Relaxed structures: P63/mmc AgCoO2(0001) on Cmcm Ta3N5(110)

8 cells of AgCoO2(0001) on 1 of Ta3N5(110), with [1-210] along [1-10]; the film is strained by +3.9% and −4.1% in the plane and +0.3% along its normal. The learned potential PET-MAD placed the film on the substrate, for up to three pairs of terminations. DFT then relaxed up to 6 Å on each side of the interface, with the rest of the substrate held and the rest of the film rigid, and the same atoms of each slab alone.

The interface (32 Ag, 32 Co, 70 N, 64 O and 42 Ta atoms), relaxed in r2SCAN+rVV10:
240
Lattice="5.4743 0 0 0 10.272 0 0 0 64" pbc="T T F"
N 0.017 5.902 7.177
N 0.022 9.509 7.179
N 0.725 2.568 7.481
Ta 0.86 7.705 7.713
Ta 1.366 0.642 7.898
Ta 1.364 4.5 7.898
N 2.422 6.398 8.02
N 2.427 9.009 8.015
N 3.302 1.212 8.38
N 3.303 3.927 8.375
Ta 4.069 5.758 8.656
Ta 4.071 9.65 8.658
Ta 4.644 2.568 8.933
N 5.16 7.705 9.204
N 0.367 0.751 9.466
N 0.366 4.384 9.465
N 3.914 5.898 10.771
N 3.913 9.512 10.771
N 4.569 2.568 11.027
Ta 4.955 7.702 11.23
Ta 0.092 0.607 11.458
Ta 0.092 4.526 11.458
N 0.919 6.36 11.811
N 0.922 9.046 11.812
N 1.83 1.224 12.078
N 1.83 3.912 12.078
Ta 2.659 5.753 12.392
Ta 2.659 9.655 12.392
Ta 3.265 2.568 12.621
N 3.649 7.704 12.767
N 4.333 0.757 13.025
N 4.333 4.379 13.025
N 2.53 5.893 14.414
N 2.53 9.515 14.414
N 3.214 2.568 14.673
Ta 3.597 7.704 14.818
Ta 4.203 0.617 15.047
Ta 4.203 4.519 15.047
N 5.033 6.36 15.361
N 5.033 9.048 15.361
N 0.459 1.224 15.702
N 0.459 3.912 15.702
Ta 1.289 5.753 16.016
Ta 1.289 9.655 16.016
Ta 1.895 2.568 16.245
N 2.278 7.704 16.39
N 2.962 0.757 16.649
N 2.962 4.379 16.649
N 1.159 5.893 18.038
N 1.159 9.515 18.038
N 1.843 2.568 18.296
Ta 2.226 7.704 18.441
Ta 2.832 0.617 18.671
Ta 2.832 4.519 18.671
N 3.662 6.36 18.984
N 3.662 9.048 18.984
N 4.563 1.224 19.325
N 4.563 3.912 19.325
Ta 5.392 5.753 19.639
Ta 5.392 9.655 19.639
Ta 0.524 2.568 19.868
N 0.907 7.704 20.013
N 1.591 0.757 20.272
N 1.591 4.379 20.272
N 5.263 5.893 21.661
N 5.263 9.515 21.661
N 0.472 2.568 21.92
Ta 0.856 7.704 22.065
Ta 1.462 0.617 22.294
Ta 1.462 4.519 22.294
N 2.291 6.36 22.608
N 2.291 9.048 22.608
N 3.192 1.224 22.949
N 3.192 3.912 22.949
Ta 4.021 5.753 23.262
Ta 4.021 9.655 23.262
Ta 4.627 2.568 23.492
N 5.011 7.704 23.637
N 0.221 0.757 23.895
N 0.221 4.379 23.895
N 3.892 5.893 25.284
N 3.892 9.515 25.284
N 4.576 2.568 25.543
Ta 4.959 7.704 25.688
Ta 0.091 0.617 25.917
Ta 0.091 4.519 25.917
N 0.923 6.361 26.226
N 0.918 9.048 26.226
N 1.826 1.223 26.536
N 1.835 3.919 26.531
Ta 2.655 5.751 26.859
Ta 2.653 9.661 26.851
Ta 3.259 2.574 27.072
N 3.645 7.704 27.297
N 4.314 0.759 27.535
N 4.341 4.37 27.568
N 2.417 5.861 28.884
N 2.438 9.545 28.879
N 3.071 2.587 29.103
Ta 3.584 7.713 29.344
Ta 4.188 0.61 29.567
Ta 4.164 4.53 29.627
N 4.968 6.351 29.874
N 4.947 9.073 29.961
N 0.418 1.26 30.103
Ta 1.359 9.678 30.439
N 0.276 3.894 30.515
Ta 1.355 5.805 30.46
Ta 1.91 2.551 30.622
N 2.056 7.708 30.802
N 2.843 0.815 31.12
N 2.787 4.362 31.136
Ag 5.277 3.576 32.697
Ag 2.26 8.012 32.837
Ag 2.152 0.706 33.044
Ag 2.283 5.055 33.085
O 1.129 0.634 34.821
O 3.832 0.642 34.782
O 2.486 3.227 34.776
O 5.224 3.224 34.767
O 1.155 5.768 34.785
O 3.837 5.774 34.768
O 2.481 8.346 34.829
O 5.232 8.366 34.796
Co 5.208 1.53 35.718
Co 3.855 4.107 35.739
Co 5.218 6.683 35.704
Co 3.872 9.244 35.735
Co 2.493 1.537 35.771
Co 1.12 4.092 35.751
Co 2.498 6.654 35.772
Co 1.105 9.223 35.762
O 1.103 2.421 36.703
O 3.867 2.422 36.699
O 2.492 4.972 36.713
O 5.225 4.995 36.697
O 1.108 7.546 36.708
O 3.873 7.547 36.704
O 2.494 10.121 36.721
O 5.218 10.136 36.699
Ag 1.12 2.413 38.806
Ag 3.857 2.413 38.806
Ag 2.488 4.981 38.806
Ag 5.226 4.981 38.806
Ag 1.12 7.549 38.806
Ag 3.857 7.549 38.806
Ag 2.488 10.117 38.806
Ag 5.226 10.117 38.806
O 1.119 2.426 40.915
O 3.856 2.426 40.915
O 2.487 4.994 40.915
O 5.225 4.994 40.915
O 1.119 7.562 40.915
O 3.856 7.562 40.915
O 2.487 10.13 40.915
O 5.225 10.13 40.915
Co 2.487 1.54 41.877
Co 5.225 1.54 41.877
Co 1.119 4.108 41.877
Co 3.856 4.108 41.877
Co 2.487 6.676 41.877
Co 5.225 6.676 41.877
Co 1.119 9.244 41.877
Co 3.856 9.244 41.877
O 1.119 0.654 42.839
O 3.857 0.654 42.839
O 2.488 3.222 42.839
O 5.225 3.222 42.839
O 1.119 5.79 42.839
O 3.857 5.79 42.839
O 2.488 8.358 42.839
O 5.225 8.358 42.839
Ag 1.119 0.669 44.947
Ag 3.857 0.669 44.947
Ag 2.488 3.237 44.947
Ag 5.225 3.237 44.947
Ag 1.119 5.805 44.947
Ag 3.857 5.805 44.947
Ag 2.488 8.373 44.947
Ag 5.225 8.373 44.947
O 1.119 0.655 47.056
O 3.856 0.655 47.056
O 2.487 3.223 47.056
O 5.225 3.223 47.056
O 1.119 5.791 47.056
O 3.856 5.791 47.056
O 2.487 8.359 47.056
O 5.225 8.359 47.056
Co 2.487 1.541 48.017
Co 5.225 1.541 48.017
Co 1.119 4.109 48.017
Co 3.856 4.109 48.017
Co 2.487 6.677 48.017
Co 5.225 6.677 48.017
Co 1.119 9.245 48.017
Co 3.856 9.245 48.017
O 1.119 2.426 48.979
O 3.856 2.426 48.979
O 2.488 4.995 48.979
O 5.225 4.995 48.979
O 1.119 7.562 48.979
O 3.856 7.562 48.979
O 2.488 10.13 48.979
O 5.225 10.13 48.979
Ag 1.12 2.413 51.087
Ag 3.857 2.413 51.087
Ag 2.488 4.981 51.087
Ag 5.226 4.981 51.087
Ag 1.12 7.549 51.087
Ag 3.857 7.549 51.087
Ag 2.488 10.117 51.087
Ag 5.226 10.117 51.087
O 1.102 2.409 53.188
O 3.87 2.429 53.201
O 2.501 4.997 53.201
O 5.208 4.977 53.188
O 3.84 7.545 53.188
O 1.133 7.565 53.201
O 2.471 10.113 53.188
O 5.238 10.133 53.201
Co 2.482 1.524 54.1
Co 1.114 4.092 54.1
Co 5.22 6.66 54.1
Co 3.851 9.228 54.1
Co 5.229 1.534 54.173
Co 3.861 4.102 54.173
Co 2.492 6.67 54.173
Co 1.123 9.238 54.173
O 3.845 0.636 55.082
O 1.127 0.653 55.09
O 2.476 3.204 55.082
O 5.233 3.221 55.09
O 1.108 5.772 55.082
O 3.864 5.789 55.09
O 5.214 8.34 55.082
O 2.496 8.357 55.09
Ag 2.393 1.473 56.792
Ag 1.025 4.041 56.792
Ag 5.13 6.609 56.792
Ag 3.762 9.177 56.792

The strained slab of P63/mmc AgCoO2(0001) alone (32 Ag, 32 Co and 64 O atoms), relaxed in r2SCAN+rVV10:
128
Lattice="5.4743 0 0 0 10.272 0 0 0 38.4" pbc="T T F"
Ag 2.496 4.944 7.294
Ag 5.242 4.938 7.295
Ag 1.137 2.41 7.398
Ag 1.13 7.464 7.384
O 1.132 0.677 9.111
O 3.869 5.755 9.142
O 2.48 8.324 9.127
O 5.259 8.324 9.127
O 3.869 0.666 9.169
O 2.488 3.235 9.17
O 5.251 3.235 9.169
O 1.132 5.774 9.21
Co 3.869 9.247 10.041
Co 2.502 1.512 10.085
Co 5.236 1.512 10.084
Co 1.132 4.089 10.149
Co 3.869 4.095 10.117
Co 2.511 6.683 10.113
Co 5.228 6.683 10.113
Co 1.132 9.232 10.065
O 2.501 10.115 11.037
O 5.237 10.116 11.037
O 1.132 2.407 11.073
O 3.869 2.41 11.062
O 2.511 4.983 11.083
O 5.227 4.983 11.083
O 1.132 7.562 11.06
O 3.869 7.57 11.052
Ag 1.131 2.408 13.164
Ag 3.868 2.408 13.164
Ag 2.499 4.976 13.164
Ag 5.237 4.976 13.164
Ag 1.131 7.544 13.164
Ag 3.868 7.544 13.164
Ag 2.499 10.112 13.164
Ag 5.237 10.112 13.164
O 1.13 2.421 15.272
O 3.867 2.421 15.272
O 2.498 4.989 15.272
O 5.236 4.989 15.272
O 1.13 7.557 15.272
O 3.867 7.557 15.272
O 2.498 10.125 15.272
O 5.236 10.125 15.272
Co 2.498 1.535 16.234
Co 5.236 1.535 16.234
Co 1.13 4.103 16.234
Co 3.867 4.103 16.234
Co 2.498 6.671 16.234
Co 5.236 6.671 16.234
Co 1.13 9.239 16.234
Co 3.867 9.239 16.234
O 1.13 0.649 17.196
O 3.868 0.649 17.196
O 2.499 3.217 17.196
O 5.236 3.217 17.196
O 1.13 5.785 17.196
O 3.868 5.785 17.196
O 2.499 8.353 17.196
O 5.236 8.353 17.196
Ag 1.13 0.664 19.305
Ag 3.868 0.664 19.305
Ag 2.499 3.232 19.305
Ag 5.236 3.232 19.305
Ag 1.13 5.8 19.305
Ag 3.868 5.8 19.305
Ag 2.499 8.368 19.305
Ag 5.236 8.368 19.305
O 1.13 0.65 21.413
O 3.867 0.65 21.413
O 2.498 3.218 21.413
O 5.236 3.218 21.413
O 1.13 5.786 21.413
O 3.867 5.786 21.413
O 2.498 8.354 21.413
O 5.236 8.354 21.413
Co 2.498 1.536 22.375
Co 5.236 1.536 22.375
Co 1.13 4.104 22.375
Co 3.867 4.104 22.375
Co 2.498 6.672 22.375
Co 5.236 6.672 22.375
Co 1.13 9.24 22.375
Co 3.867 9.24 22.375
O 1.13 2.422 23.337
O 3.867 2.422 23.337
O 2.499 4.99 23.337
O 5.236 4.99 23.337
O 1.13 7.558 23.337
O 3.867 7.558 23.337
O 2.499 10.126 23.337
O 5.236 10.126 23.337
Ag 1.131 2.408 25.445
Ag 3.868 2.408 25.445
Ag 2.499 4.976 25.445
Ag 5.237 4.976 25.445
Ag 1.131 7.544 25.445
Ag 3.868 7.544 25.445
Ag 2.499 10.112 25.445
Ag 5.237 10.112 25.445
O 1.113 2.404 27.545
O 5.219 4.972 27.545
O 3.851 7.54 27.545
O 2.482 10.108 27.545
O 3.881 2.424 27.558
O 2.512 4.992 27.558
O 1.143 7.56 27.558
O 5.249 10.128 27.558
Co 2.493 1.519 28.457
Co 5.24 1.529 28.53
Co 1.125 4.087 28.457
Co 3.872 4.097 28.53
Co 2.503 6.665 28.53
Co 5.231 6.655 28.457
Co 1.134 9.233 28.53
Co 3.862 9.223 28.457
O 1.138 0.648 29.448
O 3.856 0.631 29.439
O 2.487 3.2 29.439
O 5.244 3.216 29.448
O 1.119 5.768 29.439
O 3.875 5.784 29.448
O 5.225 8.335 29.439
O 2.507 8.352 29.448
Ag 2.404 1.468 31.149
Ag 1.036 4.036 31.149
Ag 5.141 6.604 31.149
Ag 3.773 9.172 31.149
